Relaxed structures from a DFT study of B on C's site at the Si core of the basal 90° Shockley partial in SiC (P63mc)

They can include metastable forms and reference structures, such as a clean host or a free molecule. Learned potentials proposed many of the starting structures, and made any amorphous part.

Carriers that the clean core traps (448 C and 448 Si atoms, charge -2), relaxed in r2SCAN:
896
Lattice="19.5304 -20.1947 -1.4829 17.7455 20.1947 1.5496 0 0 12.3107" pbc="T T T"
C 7.013 -2.982 -0.082
Si 5.335 -2.255 -0.097
C 19.111 -17.969 -0.009
Si 20.904 -17.345 -0.018
C 20.988 -15.45 0.001
C 15.695 -15.424 0.011
Si 17.463 -14.803 0.01
Si 22.778 -14.825 0.003
C 17.502 -12.907 0.023
C 22.817 -12.919 0.025
Si 15.736 -12.279 0.026
Si 21.043 -12.284 0.025
Si 26.39 -12.307 0.045
C 10.429 -10.42 0.028
C 15.737 -10.397 0.038
C 21.053 -10.389 0.039
C 26.4 -10.392 0.048
Si 13.962 -9.783 0.038
Si 19.272 -9.759 0.041
Si 24.62 -9.74 0.044
C 8.648 -7.956 0.006
Si 10.42 -7.362 0.038
C 31.817 -5.315 0.042
Si 6.936 -4.856 -0.031
Si 28.182 -4.551 0.046
C 33.747 -2.812 0.021
C 28.173 -2.585 0.034
Si 31.973 -2.141 0.021
C 13.941 -7.902 0.051
C 19.25 -7.863 0.054
C 24.617 -7.826 0.053
C 29.974 -7.819 0.054
Si 15.696 -7.26 0.057
Si 21.022 -7.227 0.055
Si 26.401 -7.163 0.055
C 10.412 -5.511 0.06
C 15.642 -5.376 0.076
C 20.965 -5.338 0.067
C 26.385 -5.249 0.06
Si 12.139 -4.822 0.08
Si 17.391 -4.727 0.075
Si 22.737 -4.685 0.067
C 12.082 -2.935 0.125
C 17.272 -2.835 0.091
C 22.612 -2.797 0.077
Si 15.479 -2.219 0.109
Si 20.79 -2.183 0.081
Si 26.208 -2.05 0.073
C 15.246 -0.334 0.134
C 20.552 -0.303 0.087
C 25.782 -0.223 0.121
Si 18.759 0.322 0.096
Si 24.023 0.359 0.092
Si 10.32 -2.41 0.153
Si 13.424 0.278 0.187
C 9.896 -0.575 0.45
C 8.309 -0.559 1.102
Si 7.891 -2.393 1.443
C 2.938 -0.318 1.429
Si 4.761 0.293 1.375
C 4.942 2.184 1.438
Si 6.779 2.77 1.442
Si 18.247 -17.334 1.533
C 23.66 -15.469 1.538
C 18.334 -15.44 1.546
Si 20.112 -14.812 1.544
Si 7.768 -7.356 1.538
C 7.78 -5.498 1.522
C 4.441 -2.877 1.454
Si 2.717 -2.214 1.462
C 34.898 -0.291 1.541
C 29.667 -0.185 1.501
Si 36.691 0.332 1.533
Si 31.425 0.381 1.532
C 6.822 4.679 1.496
Si 10.429 10.448 1.544
C 15.801 12.31 1.536
C 21.101 12.281 1.536
Si 17.585 12.932 1.533
Si 22.873 12.883 1.536
Si 12.242 12.982 1.535
C 17.648 14.824 1.516
C 22.91 14.761 1.515
Si 14.101 15.49 1.519
Si 19.437 15.451 1.509
C 19.561 17.348 1.481
Si 17.816 17.996 1.49
Si 14.833 -14.781 1.552
C 14.86 -12.895 1.563
C 20.154 -12.912 1.561
C 25.49 -12.942 1.577
Si 13.091 -12.279 1.565
Si 18.384 -12.283 1.564
Si 23.714 -12.29 1.568
C 13.089 -10.408 1.574
C 18.389 -10.393 1.577
C 23.726 -10.386 1.58
Si 11.313 -9.813 1.57
Si 16.613 -9.766 1.579
Si 21.943 -9.751 1.58
Si 27.292 -9.737 1.59
C 11.302 -7.949 1.578
C 16.587 -7.876 1.594
C 21.928 -7.849 1.592
C 27.297 -7.812 1.592
Si 13.053 -7.302 1.592
Si 18.352 -7.242 1.596
Si 23.708 -7.201 1.593
Si 29.08 -7.155 1.591
C 13.018 -5.426 1.615
C 18.292 -5.355 1.61
C 23.663 -5.308 1.602
C 29.095 -5.227 1.585
Si 9.543 -4.921 1.601
Si 14.751 -4.754 1.62
Si 20.053 -4.711 1.609
Si 25.446 -4.632 1.602
Si 30.927 -4.649 1.58
C 14.648 -2.86 1.647
C 19.927 -2.82 1.62
C 31.01 -2.757 1.565
C 25.342 -2.744 1.613
Si 18.122 -2.2 1.629
Si 34.675 -2.183 1.555
Si 23.483 -2.146 1.616
Si 29.213 -2.022 1.559
C 17.905 -0.316 1.639
C 23.181 -0.278 1.63
Si 21.403 0.336 1.625
C 10.507 2.086 1.645
C 15.931 2.203 1.634
C 21.239 2.23 1.61
C 31.596 2.276 1.55
C 26.428 2.382 1.598
Si 12.301 2.771 1.639
Si 17.697 2.837 1.618
Si 22.987 2.869 1.603
Si 33.361 2.879 1.551
Si 28.165 3.003 1.56
C 12.235 4.674 1.598
C 17.611 4.727 1.595
C 22.918 4.759 1.588
C 28.18 4.865 1.566
Si 8.627 5.292 1.56
Si 14.019 5.334 1.594
Si 19.379 5.363 1.589
Si 24.668 5.418 1.583
Si 29.947 5.441 1.566
C 8.637 7.223 1.554
C 13.991 7.241 1.573
C 19.338 7.257 1.573
C 24.642 7.295 1.574
C 29.955 7.317 1.574
Si 12.204 7.869 1.567
Si 17.559 7.879 1.571
Si 22.871 7.887 1.571
Si 28.179 7.911 1.574
C 12.206 9.781 1.551
C 17.55 9.771 1.555
C 22.856 9.763 1.559
Si 15.777 10.409 1.551
Si 21.09 10.393 1.553
Si 26.398 10.373 1.566
C 9.558 -3.09 1.664
Si 12.866 -2.261 1.672
Si 16.099 0.308 1.662
Si 26.646 0.511 1.675
C 12.572 -0.378 1.754
Si 10.704 0.185 1.888
Si 7.492 0.207 2.751
C 5.623 -0.36 2.884
Si 6.936 -4.856 3.046
C 7.013 -2.982 2.995
Si 5.336 -2.255 2.98
Si 2.078 0.321 2.978
Si 28.803 0.531 3.024
C 7.686 2.106 2.97
C 2.247 2.214 2.998
Si 4.058 2.828 2.986
Si 5.931 5.336 3.037
Si 22.072 15.42 3.046
C 16.904 17.362 3.034
C 19.111 -17.969 3.069
Si 20.904 -17.345 3.06
C 20.988 -15.45 3.079
C 15.695 -15.424 3.089
Si 17.463 -14.803 3.087
Si 22.778 -14.825 3.081
C 17.502 -12.907 3.101
C 22.817 -12.919 3.102
Si 15.736 -12.279 3.104
Si 21.043 -12.284 3.102
Si 26.39 -12.308 3.123
C 10.429 -10.42 3.106
C 15.737 -10.397 3.116
C 21.053 -10.389 3.116
C 26.4 -10.392 3.126
Si 13.962 -9.783 3.116
Si 19.272 -9.759 3.119
Si 24.62 -9.74 3.122
C 8.648 -7.956 3.083
C 13.941 -7.902 3.129
C 19.25 -7.863 3.132
C 24.617 -7.826 3.13
C 29.974 -7.819 3.131
Si 10.42 -7.362 3.116
Si 15.696 -7.26 3.135
Si 21.023 -7.227 3.133
Si 26.401 -7.164 3.132
C 10.412 -5.511 3.138
C 20.965 -5.338 3.145
C 31.817 -5.315 3.12
C 26.385 -5.249 3.137
Si 22.738 -4.685 3.144
Si 28.182 -4.551 3.123
C 33.747 -2.812 3.099
C 28.173 -2.586 3.111
Si 31.973 -2.141 3.099
C 32.266 -0.261 3.074
Si 34.046 0.347 3.08
C 34.215 2.24 3.087
C 23.857 2.257 3.144
C 29.012 2.398 3.092
Si 9.544 2.694 3.137
Si 20.354 2.849 3.147
Si 25.573 2.948 3.136
Si 30.764 2.933 3.092
C 9.528 4.629 3.116
C 14.932 4.711 3.138
C 20.272 4.738 3.13
C 25.545 4.823 3.123
C 30.817 4.815 3.102
Si 11.32 5.3 3.128
Si 16.709 5.353 3.131
Si 22.032 5.376 3.125
Si 27.302 5.453 3.108
C 11.31 7.223 3.107
C 16.67 7.253 3.112
C 21.994 7.265 3.112
C 27.294 7.321 3.111
Si 9.531 7.872 3.093
Si 14.885 7.875 3.109
Si 20.221 7.88 3.109
Si 25.52 7.902 3.111
C 9.537 9.793 3.082
C 14.882 9.773 3.093
C 20.207 9.766 3.095
C 25.511 9.768 3.105
Si 13.105 10.422 3.088
Si 18.439 10.403 3.091
Si 23.739 10.38 3.096
C 13.128 12.33 3.076
C 18.459 12.299 3.074
C 23.74 12.256 3.08
Si 14.92 12.948 3.073
Si 20.235 12.916 3.071
C 14.98 14.841 3.059
C 20.292 14.806 3.052
Si 16.78 15.466 3.053
C 15.642 -5.376 3.154
Si 12.139 -4.822 3.158
Si 17.391 -4.727 3.153
C 12.082 -2.935 3.202
C 17.272 -2.835 3.169
C 22.612 -2.797 3.154
Si 10.32 -2.41 3.231
Si 15.479 -2.219 3.186
Si 20.79 -2.183 3.158
Si 26.209 -2.05 3.151
C 15.246 -0.334 3.212
C 20.552 -0.303 3.165
C 25.786 -0.222 3.199
Si 18.759 0.322 3.173
Si 24.025 0.36 3.171
C 13.24 2.171 3.19
C 18.597 2.216 3.158
Si 15.016 2.819 3.169
Si 13.424 0.278 3.264
C 9.896 -0.575 3.528
C 8.31 -0.559 4.18
C 4.441 -2.877 4.532
Si 7.891 -2.393 4.52
Si 2.717 -2.214 4.54
C 2.938 -0.318 4.506
Si 4.761 0.293 4.453
C 4.942 2.184 4.516
Si 6.779 2.77 4.519
Si 18.247 -17.334 4.611
C 23.66 -15.469 4.615
C 18.333 -15.44 4.623
Si 14.832 -14.782 4.63
Si 20.112 -14.812 4.622
C 14.859 -12.895 4.641
C 20.154 -12.912 4.638
Si 13.091 -12.279 4.642
Si 18.384 -12.283 4.642
Si 23.714 -12.29 4.646
Si 11.313 -9.814 4.648
Si 7.768 -7.356 4.616
C 7.78 -5.498 4.6
C 31.009 -2.757 4.643
Si 34.675 -2.183 4.633
Si 29.212 -2.022 4.636
C 34.898 -0.291 4.619
C 29.664 -0.184 4.577
Si 36.691 0.333 4.611
Si 31.423 0.381 4.609
C 31.596 2.276 4.628
Si 33.36 2.879 4.628
Si 28.166 3.003 4.638
C 6.822 4.679 4.574
C 28.18 4.864 4.644
Si 8.627 5.292 4.637
Si 29.947 5.44 4.643
C 8.637 7.223 4.631
Si 12.204 7.869 4.644
Si 17.559 7.879 4.648
Si 22.871 7.887 4.649
C 12.206 9.781 4.629
C 17.55 9.771 4.633
C 22.857 9.763 4.637
Si 10.429 10.448 4.621
Si 15.777 10.409 4.629
Si 21.09 10.393 4.631
Si 26.398 10.373 4.643
C 15.801 12.31 4.614
C 21.101 12.281 4.614
Si 17.585 12.932 4.61
Si 22.873 12.883 4.614
Si 12.242 12.982 4.613
C 17.648 14.824 4.594
C 22.91 14.761 4.592
Si 14.101 15.49 4.597
Si 19.437 15.451 4.586
C 19.561 17.348 4.559
Si 17.816 17.996 4.567
C 18.018 19.892 4.551
C 25.49 -12.942 4.654
C 13.089 -10.409 4.652
C 18.389 -10.394 4.655
C 23.726 -10.386 4.658
Si 16.613 -9.766 4.657
Si 21.943 -9.751 4.658
Si 27.292 -9.737 4.668
C 11.302 -7.949 4.655
C 16.587 -7.876 4.671
C 21.928 -7.849 4.669
C 27.297 -7.812 4.67
Si 13.053 -7.302 4.67
Si 18.351 -7.242 4.673
Si 23.708 -7.201 4.671
Si 29.08 -7.156 4.669
C 13.018 -5.426 4.692
C 18.292 -5.355 4.688
C 23.663 -5.308 4.68
C 29.095 -5.227 4.663
Si 9.543 -4.921 4.678
Si 14.751 -4.754 4.697
Si 20.053 -4.711 4.686
Si 25.446 -4.632 4.68
Si 30.927 -4.649 4.657
C 9.558 -3.09 4.741
C 14.648 -2.86 4.724
C 19.927 -2.82 4.697
C 25.343 -2.744 4.69
Si 18.122 -2.2 4.707
Si 23.483 -2.146 4.693
C 17.905 -0.316 4.716
C 23.181 -0.278 4.707
Si 16.099 0.308 4.74
Si 21.402 0.336 4.702
C 10.507 2.086 4.723
C 15.931 2.203 4.711
C 21.239 2.23 4.687
C 26.428 2.382 4.676
Si 12.301 2.771 4.717
Si 17.697 2.837 4.695
Si 22.987 2.869 4.681
C 12.235 4.674 4.675
C 17.611 4.727 4.672
C 22.918 4.759 4.666
Si 14.019 5.334 4.672
Si 19.379 5.363 4.666
Si 24.668 5.418 4.66
C 13.991 7.241 4.651
C 19.338 7.257 4.65
C 24.642 7.295 4.651
C 29.955 7.317 4.652
Si 28.179 7.911 4.651
Si 12.866 -2.261 4.75
C 12.573 -0.378 4.832
Si 26.642 0.512 4.759
Si 10.704 0.185 4.966
Si 7.492 0.207 5.828
C 5.623 -0.36 5.962
C 7.686 2.106 6.048
C 19.111 -17.969 6.146
Si 20.904 -17.345 6.137
Si 6.936 -4.856 6.124
C 7.013 -2.982 6.073
Si 5.336 -2.255 6.058
Si 2.078 0.321 6.056
Si 28.799 0.53 6.101
C 2.247 2.214 6.076
Si 4.058 2.828 6.064
Si 5.931 5.336 6.114
Si 20.235 12.916 6.149
C 14.98 14.841 6.137
C 20.292 14.806 6.129
Si 22.072 15.42 6.123
Si 16.78 15.466 6.13
C 16.904 17.363 6.112
C 20.988 -15.45 6.157
C 15.694 -15.424 6.166
Si 17.463 -14.803 6.165
Si 22.778 -14.825 6.158
C 17.502 -12.907 6.178
C 22.817 -12.919 6.18
Si 15.736 -12.28 6.181
Si 21.043 -12.284 6.18
Si 26.39 -12.308 6.2
C 10.429 -10.42 6.184
C 15.737 -10.397 6.193
C 21.053 -10.39 6.194
C 26.4 -10.392 6.204
Si 13.962 -9.783 6.194
Si 19.272 -9.759 6.196
Si 24.62 -9.74 6.2
C 8.648 -7.956 6.161
C 13.941 -7.902 6.207
C 19.25 -7.863 6.209
C 24.616 -7.826 6.208
C 29.974 -7.819 6.209
Si 10.42 -7.362 6.193
Si 15.696 -7.26 6.213
Si 21.022 -7.227 6.21
Si 26.401 -7.164 6.21
C 10.412 -5.511 6.216
C 15.642 -5.376 6.232
C 20.965 -5.338 6.222
C 31.817 -5.315 6.197
C 26.385 -5.249 6.215
Si 12.139 -4.822 6.235
Si 17.391 -4.727 6.231
Si 22.737 -4.685 6.222
Si 28.182 -4.551 6.201
C 17.272 -2.835 6.247
C 22.612 -2.798 6.231
C 33.746 -2.811 6.176
C 28.172 -2.586 6.189
Si 20.789 -2.183 6.236
Si 26.209 -2.051 6.229
Si 31.972 -2.141 6.176
C 20.552 -0.302 6.242
C 32.263 -0.261 6.152
Si 34.044 0.347 6.158
Si 24.022 0.36 6.249
C 18.596 2.216 6.235
C 34.214 2.24 6.165
C 23.856 2.257 6.221
C 29.01 2.397 6.169
Si 9.544 2.694 6.215
Si 15.016 2.819 6.247
Si 20.354 2.849 6.225
Si 25.573 2.948 6.215
Si 30.763 2.932 6.169
C 9.528 4.629 6.194
C 14.932 4.711 6.215
C 20.272 4.738 6.207
C 25.545 4.823 6.2
C 30.816 4.815 6.18
Si 11.32 5.3 6.205
Si 16.709 5.353 6.208
Si 22.032 5.376 6.203
Si 27.302 5.452 6.186
C 11.31 7.223 6.185
C 16.67 7.253 6.19
C 21.994 7.265 6.189
C 27.295 7.321 6.189
Si 9.531 7.872 6.171
Si 14.885 7.875 6.187
Si 20.221 7.88 6.187
Si 25.521 7.902 6.189
C 9.537 9.793 6.16
C 14.882 9.773 6.171
C 20.207 9.766 6.173
C 25.511 9.768 6.183
Si 13.105 10.422 6.166
Si 18.439 10.403 6.169
Si 23.739 10.38 6.174
C 13.128 12.33 6.154
C 18.459 12.299 6.152
C 23.74 12.256 6.157
Si 14.92 12.948 6.151
C 12.082 -2.935 6.28
Si 10.32 -2.41 6.309
Si 15.479 -2.219 6.264
C 15.246 -0.334 6.29
C 25.781 -0.223 6.279
Si 13.424 0.278 6.342
Si 18.759 0.322 6.25
C 13.24 2.171 6.267
C 9.896 -0.575 6.606
C 8.309 -0.559 7.258
Si 4.761 0.293 7.531
C 4.441 -2.877 7.609
Si 7.891 -2.393 7.598
Si 2.717 -2.214 7.618
C 2.938 -0.318 7.584
C 4.942 2.184 7.594
Si 6.779 2.77 7.597
C 19.561 17.348 7.637
Si 17.816 17.996 7.645
C 18.018 19.892 7.629
Si 18.247 -17.334 7.689
C 23.66 -15.469 7.693
C 18.333 -15.44 7.701
Si 14.832 -14.782 7.708
Si 20.112 -14.812 7.699
C 14.859 -12.895 7.718
C 20.154 -12.912 7.716
C 25.49 -12.942 7.732
Si 13.091 -12.279 7.72
Si 18.384 -12.283 7.719
Si 23.714 -12.29 7.723
C 13.089 -10.409 7.729
C 18.389 -10.394 7.732
C 23.726 -10.386 7.735
Si 11.313 -9.814 7.725
Si 16.613 -9.766 7.735
Si 21.943 -9.75 7.735
Si 27.292 -9.737 7.746
C 11.302 -7.949 7.733
C 16.587 -7.876 7.749
C 21.928 -7.849 7.747
C 27.297 -7.812 7.748
Si 7.768 -7.356 7.694
Si 13.053 -7.302 7.747
Si 23.708 -7.201 7.749
Si 29.08 -7.155 7.747
C 7.78 -5.498 7.677
C 29.094 -5.227 7.741
Si 30.927 -4.648 7.735
C 31.008 -2.756 7.721
Si 34.675 -2.183 7.711
Si 29.211 -2.021 7.714
C 34.897 -0.291 7.696
C 29.66 -0.183 7.656
Si 36.69 0.333 7.688
Si 31.421 0.382 7.687
C 31.595 2.276 7.706
Si 33.36 2.879 7.706
Si 28.165 3.001 7.716
C 6.822 4.679 7.651
C 22.918 4.759 7.743
C 28.179 4.863 7.721
Si 8.627 5.292 7.715
Si 14.019 5.334 7.749
Si 19.379 5.363 7.744
Si 24.668 5.418 7.738
Si 29.947 5.44 7.721
C 8.637 7.223 7.709
C 13.991 7.241 7.728
C 19.338 7.257 7.728
C 24.642 7.295 7.729
C 29.955 7.316 7.729
Si 12.204 7.869 7.722
Si 17.559 7.879 7.726
Si 22.871 7.887 7.726
Si 28.179 7.911 7.729
C 12.206 9.781 7.706
C 17.55 9.771 7.71
C 22.856 9.763 7.714
Si 10.429 10.448 7.699
Si 15.777 10.409 7.707
Si 21.09 10.393 7.709
Si 26.398 10.373 7.721
C 15.801 12.31 7.692
C 21.101 12.281 7.691
Si 17.585 12.932 7.688
Si 22.873 12.883 7.692
Si 12.242 12.983 7.69
C 17.648 14.824 7.672
C 22.91 14.761 7.67
Si 14.101 15.49 7.674
Si 19.437 15.451 7.664
Si 18.352 -7.242 7.751
C 13.018 -5.426 7.77
C 18.292 -5.355 7.766
C 23.663 -5.308 7.758
Si 9.543 -4.921 7.756
Si 14.751 -4.754 7.775
Si 20.053 -4.711 7.764
Si 25.446 -4.632 7.757
C 9.558 -3.09 7.819
C 14.648 -2.86 7.802
C 19.927 -2.82 7.775
C 25.342 -2.744 7.768
Si 12.866 -2.261 7.828
Si 18.122 -2.2 7.785
Si 23.481 -2.146 7.771
C 17.905 -0.316 7.794
C 23.177 -0.278 7.784
Si 16.099 0.308 7.817
Si 21.4 0.336 7.78
Si 26.639 0.51 7.835
C 10.507 2.086 7.8
C 15.931 2.203 7.789
C 21.239 2.23 7.765
C 26.427 2.382 7.754
Si 12.301 2.771 7.795
Si 17.697 2.837 7.773
Si 22.987 2.869 7.759
C 12.235 4.674 7.753
C 17.611 4.727 7.75
C 12.573 -0.378 7.909
Si 10.704 0.185 8.044
Si 7.492 0.207 8.906
C 5.623 -0.36 9.04
Si 5.336 -2.255 9.136
Si 2.078 0.321 9.133
C 7.686 2.106 9.126
Si 4.058 2.828 9.142
C 19.111 -17.969 9.224
Si 20.904 -17.345 9.215
C 20.988 -15.45 9.234
C 15.695 -15.424 9.244
Si 17.463 -14.803 9.243
Si 22.778 -14.825 9.236
C 8.648 -7.956 9.239
Si 6.936 -4.856 9.202
C 7.013 -2.982 9.151
C 32.263 -0.261 9.229
Si 34.044 0.347 9.235
Si 28.796 0.529 9.183
C 2.247 2.213 9.153
C 34.214 2.24 9.243
C 29.01 2.397 9.247
Si 30.762 2.931 9.247
Si 5.931 5.336 9.192
Si 9.531 7.872 9.248
C 9.537 9.793 9.238
C 14.882 9.773 9.248
Si 13.105 10.422 9.243
Si 18.439 10.403 9.246
C 13.128 12.33 9.231
C 18.459 12.299 9.23
C 23.74 12.256 9.235
Si 14.92 12.948 9.228
Si 20.235 12.916 9.227
C 14.98 14.841 9.215
C 20.292 14.806 9.207
Si 22.072 15.42 9.201
Si 16.78 15.467 9.208
C 16.904 17.363 9.189
C 17.502 -12.907 9.256
C 22.817 -12.919 9.258
Si 15.736 -12.279 9.259
Si 21.043 -12.284 9.258
Si 26.39 -12.307 9.278
C 10.429 -10.42 9.261
C 15.737 -10.397 9.271
C 21.053 -10.389 9.271
C 26.4 -10.392 9.281
Si 13.962 -9.783 9.271
Si 19.272 -9.759 9.274
Si 24.62 -9.74 9.277
C 13.941 -7.902 9.284
C 19.25 -7.863 9.287
C 24.616 -7.826 9.286
C 29.974 -7.819 9.287
Si 10.42 -7.362 9.271
Si 15.696 -7.26 9.29
Si 21.022 -7.227 9.288
Si 26.401 -7.164 9.288
C 10.412 -5.511 9.293
C 15.642 -5.376 9.309
C 20.965 -5.338 9.3
C 31.817 -5.315 9.275
C 26.385 -5.249 9.293
Si 12.139 -4.822 9.313
Si 17.391 -4.727 9.308
Si 22.737 -4.686 9.299
Si 28.181 -4.551 9.279
C 17.272 -2.835 9.324
C 22.612 -2.798 9.309
C 33.746 -2.811 9.254
C 28.171 -2.584 9.267
Si 15.479 -2.219 9.342
Si 20.79 -2.183 9.314
Si 26.208 -2.05 9.307
Si 31.972 -2.141 9.254
C 20.551 -0.302 9.32
Si 18.758 0.322 9.328
Si 24.021 0.359 9.326
C 13.24 2.171 9.345
C 18.596 2.216 9.313
C 23.856 2.257 9.299
Si 9.544 2.694 9.292
Si 15.016 2.819 9.325
Si 20.354 2.849 9.303
Si 25.572 2.948 9.292
C 9.528 4.629 9.271
C 14.932 4.711 9.293
C 20.272 4.738 9.285
C 25.545 4.823 9.278
C 30.816 4.814 9.258
Si 11.32 5.3 9.283
Si 16.709 5.353 9.286
Si 22.032 5.376 9.28
Si 27.302 5.452 9.264
C 11.31 7.223 9.263
C 16.67 7.253 9.267
C 21.994 7.265 9.267
C 27.295 7.321 9.267
Si 14.885 7.875 9.265
Si 20.221 7.88 9.265
Si 25.521 7.902 9.267
C 20.207 9.766 9.25
C 25.511 9.768 9.26
Si 23.739 10.38 9.251
C 12.082 -2.935 9.358
Si 10.32 -2.41 9.386
C 15.246 -0.334 9.367
C 25.777 -0.223 9.355
Si 13.424 0.278 9.42
C 9.896 -0.575 9.683
C 8.309 -0.56 10.335
Si 4.761 0.293 10.608
C 4.441 -2.877 10.687
Si 7.891 -2.393 10.676
Si 2.717 -2.214 10.695
C 2.938 -0.318 10.661
C 29.663 -0.183 10.735
C 4.942 2.184 10.671
Si 6.779 2.77 10.675
C 6.822 4.679 10.729
C 17.648 14.824 10.749
C 22.91 14.761 10.748
Si 19.437 15.451 10.742
C 19.561 17.348 10.714
Si 17.816 17.996 10.723
C 18.018 19.892 10.706
Si 18.247 -17.334 10.766
C 23.66 -15.469 10.771
C 18.334 -15.44 10.779
Si 14.832 -14.781 10.785
Si 20.112 -14.812 10.777
C 14.86 -12.895 10.796
C 20.154 -12.912 10.794
C 25.49 -12.942 10.81
Si 13.091 -12.279 10.798
Si 18.384 -12.283 10.797
Si 23.714 -12.29 10.801
C 13.089 -10.409 10.807
C 18.389 -10.394 10.81
C 23.726 -10.386 10.813
Si 11.313 -9.813 10.803
Si 16.613 -9.766 10.812
Si 21.943 -9.75 10.813
Si 27.292 -9.737 10.823
C 11.302 -7.949 10.811
C 16.587 -7.876 10.827
C 21.928 -7.849 10.825
C 27.297 -7.812 10.825
Si 7.768 -7.356 10.771
Si 13.053 -7.302 10.825
Si 18.352 -7.242 10.829
Si 23.708 -7.201 10.826
Si 29.08 -7.155 10.824
C 7.78 -5.498 10.755
C 13.018 -5.426 10.848
C 18.292 -5.355 10.843
C 23.663 -5.308 10.835
C 29.095 -5.227 10.818
Si 9.543 -4.921 10.834
Si 20.053 -4.711 10.842
Si 25.446 -4.632 10.835
Si 30.927 -4.648 10.813
C 31.009 -2.756 10.799
C 25.342 -2.744 10.846
Si 34.675 -2.183 10.788
Si 23.482 -2.146 10.849
Si 29.212 -2.02 10.793
C 34.897 -0.291 10.773
Si 36.69 0.332 10.766
Si 31.423 0.381 10.766
C 21.239 2.23 10.843
C 31.596 2.276 10.783
C 26.427 2.382 10.831
Si 22.987 2.869 10.837
Si 33.36 2.879 10.784
Si 28.165 3.002 10.794
C 12.235 4.674 10.831
C 17.611 4.727 10.828
C 22.918 4.759 10.821
C 28.18 4.863 10.799
Si 8.627 5.292 10.793
Si 14.019 5.334 10.827
Si 19.379 5.363 10.822
Si 24.668 5.418 10.816
Si 29.947 5.44 10.799
C 8.637 7.223 10.787
C 13.991 7.241 10.806
C 19.338 7.257 10.806
C 24.642 7.295 10.807
C 29.955 7.316 10.807
Si 12.204 7.869 10.8
Si 17.559 7.879 10.804
Si 22.871 7.887 10.804
Si 28.179 7.911 10.807
C 12.206 9.781 10.784
C 17.55 9.771 10.788
C 22.856 9.763 10.792
Si 10.429 10.448 10.777
Si 15.777 10.409 10.784
Si 21.09 10.393 10.786
Si 26.398 10.373 10.799
C 15.801 12.31 10.769
C 21.101 12.281 10.769
Si 17.585 12.932 10.766
Si 22.873 12.883 10.769
Si 12.242 12.983 10.768
Si 14.101 15.49 10.752
Si 14.751 -4.754 10.853
C 9.558 -3.09 10.897
C 14.648 -2.86 10.88
C 19.927 -2.82 10.853
Si 12.866 -2.261 10.905
Si 18.122 -2.2 10.863
C 17.905 -0.316 10.872
C 23.178 -0.278 10.863
Si 16.099 0.308 10.895
Si 21.401 0.336 10.858
Si 26.642 0.51 10.907
C 10.508 2.086 10.878
C 15.931 2.203 10.867
Si 12.301 2.771 10.872
Si 17.697 2.837 10.851
C 12.573 -0.378 10.987
Si 10.704 0.185 11.121
Si 7.492 0.207 11.984
C 5.623 -0.36 12.117
Si 2.078 0.321 12.211
C 7.686 2.106 12.203
C 2.247 2.214 12.231
Si 4.058 2.828 12.219
C 32.266 -0.261 12.307
Si 34.046 0.347 12.313
Si 28.8 0.53 12.262
C 34.215 2.24 12.32
C 29.011 2.398 12.325
Si 30.763 2.932 12.325
C 9.528 4.629 12.349
C 30.817 4.815 12.335
Si 5.931 5.336 12.269
Si 27.302 5.453 12.341
C 11.31 7.223 12.34
C 16.67 7.253 12.345
C 21.994 7.265 12.345
C 27.294 7.321 12.344
Si 9.531 7.872 12.326
Si 14.885 7.875 12.342
Si 20.221 7.88 12.342
Si 25.52 7.902 12.344
C 9.537 9.793 12.315
C 14.882 9.773 12.326
C 20.207 9.766 12.328
C 25.511 9.768 12.338
Si 13.105 10.422 12.321
Si 18.439 10.403 12.324
Si 23.739 10.38 12.329
C 13.128 12.33 12.309
C 18.459 12.299 12.307
C 23.74 12.256 12.313
Si 14.92 12.948 12.306
Si 20.235 12.916 12.304
C 14.98 14.841 12.292
C 20.292 14.806 12.285
Si 22.072 15.42 12.279
Si 16.78 15.466 12.286
C 16.904 17.362 12.267
C 13.24 2.171 12.423
C 18.596 2.216 12.391
C 23.856 2.257 12.377
Si 9.544 2.694 12.37
Si 15.016 2.819 12.402
Si 20.354 2.849 12.38
Si 25.573 2.948 12.37
C 14.932 4.711 12.371
C 20.272 4.738 12.363
C 25.545 4.823 12.356
Si 11.32 5.3 12.361
Si 16.709 5.353 12.364
Si 22.033 5.376 12.358
C 18.018 19.892 13.784
